Relaxed structures: F-43m AlSb(110) on C2/c Ta2O5(100)

4 cells of AlSb(110) on 4 of Ta2O5(100), with [1-1-2] along [011]; the film is strained by +2.8% and −3.5% in the plane and +0.2% along its normal. The learned potential PET-MAD placed the film on the substrate, for up to three pairs of terminations. DFT then relaxed up to 6 Å on each side of the interface, with the rest of the substrate held and the rest of the film rigid, and the same atoms of each slab alone.

The strained slab of F-43m AlSb(110) alone (44 Al and 44 Sb atoms), relaxed in r2SCAN+rVV10:
88
Lattice="4.8378 5.5109 0 -9.6756 11.0218 0 0 0 35.84" pbc="T T F"
Sb 0.387 0.597 6.762
Sb -0.823 4.73 6.762
Sb -2.031 8.864 6.763
Sb -3.241 12.997 6.762
Al -1.441 2.326 7.577
Al -2.65 6.46 7.577
Al -3.859 10.592 7.577
Al -5.069 14.726 7.576
Al 0.482 4.91 9.096
Al -0.727 9.043 9.096
Al -7.984 11.798 9.096
Al -1.937 13.176 9.096
Sb 2.607 3.25 9.229
Sb -4.649 6.007 9.23
Sb 1.399 7.384 9.23
Sb -5.858 10.139 9.23
Sb 0.229 0.505 11.35
Sb -2.19 8.771 11.35
Al -1.895 2.165 11.393
Sb -0.981 4.638 11.35
Al -3.104 6.298 11.393
Al -4.314 10.431 11.393
Sb -3.399 12.905 11.35
Al -5.523 14.564 11.393
Sb 2.621 3.258 13.552
Al 0.505 4.922 13.551
Sb -4.635 6.013 13.552
Sb 1.412 7.391 13.552
Al -0.704 9.055 13.551
Sb -5.845 10.146 13.552
Al -7.961 11.81 13.551
Al -1.913 13.188 13.551
Sb 0.202 0.502 15.735
Sb -1.007 4.636 15.735
Al -3.123 6.3 15.735
Al 2.924 7.677 15.735
Sb -2.217 8.769 15.735
Al -4.332 10.433 15.735
Sb -3.426 12.902 15.735
Al -5.542 14.566 15.735
Sb 2.621 3.258 17.919
Al 0.505 4.922 17.918
Sb -4.635 6.013 17.919
Sb 1.412 7.391 17.919
Al -0.704 9.055 17.918
Sb -5.845 10.146 17.919
Al -7.961 11.81 17.918
Al -1.913 13.188 17.918
Sb 0.202 0.502 20.102
Sb -1.007 4.636 20.102
Al -3.123 6.3 20.101
Al 2.924 7.677 20.101
Sb -2.217 8.769 20.102
Al -4.332 10.433 20.101
Sb -3.426 12.902 20.102
Al -5.542 14.566 20.101
Sb 2.621 3.258 22.285
Al 0.505 4.922 22.285
Sb -4.635 6.013 22.285
Sb 1.412 7.391 22.285
Al -0.704 9.055 22.285
Sb -5.845 10.146 22.285
Al -7.961 11.81 22.285
Al -1.913 13.188 22.285
Al -1.895 2.164 24.446
Al -3.104 6.297 24.446
Al -4.314 10.43 24.446
Al -5.523 14.563 24.446
Sb 0.232 0.504 24.489
Sb -0.977 4.638 24.489
Sb -2.187 8.771 24.489
Sb -3.396 12.904 24.489
Sb 2.608 3.252 26.61
Sb -4.649 6.007 26.61
Sb 1.399 7.385 26.61
Sb -5.858 10.14 26.61
Al 0.482 4.91 26.745
Al -0.727 9.043 26.745
Al -7.984 11.799 26.745
Al -1.936 13.176 26.745
Al -1.442 2.326 28.262
Al -2.651 6.459 28.262
Al -3.861 10.592 28.262
Al -5.07 14.726 28.262
Sb 0.384 0.597 29.078
Sb -0.825 4.73 29.078
Sb -2.035 8.864 29.078
Sb -3.244 12.997 29.078
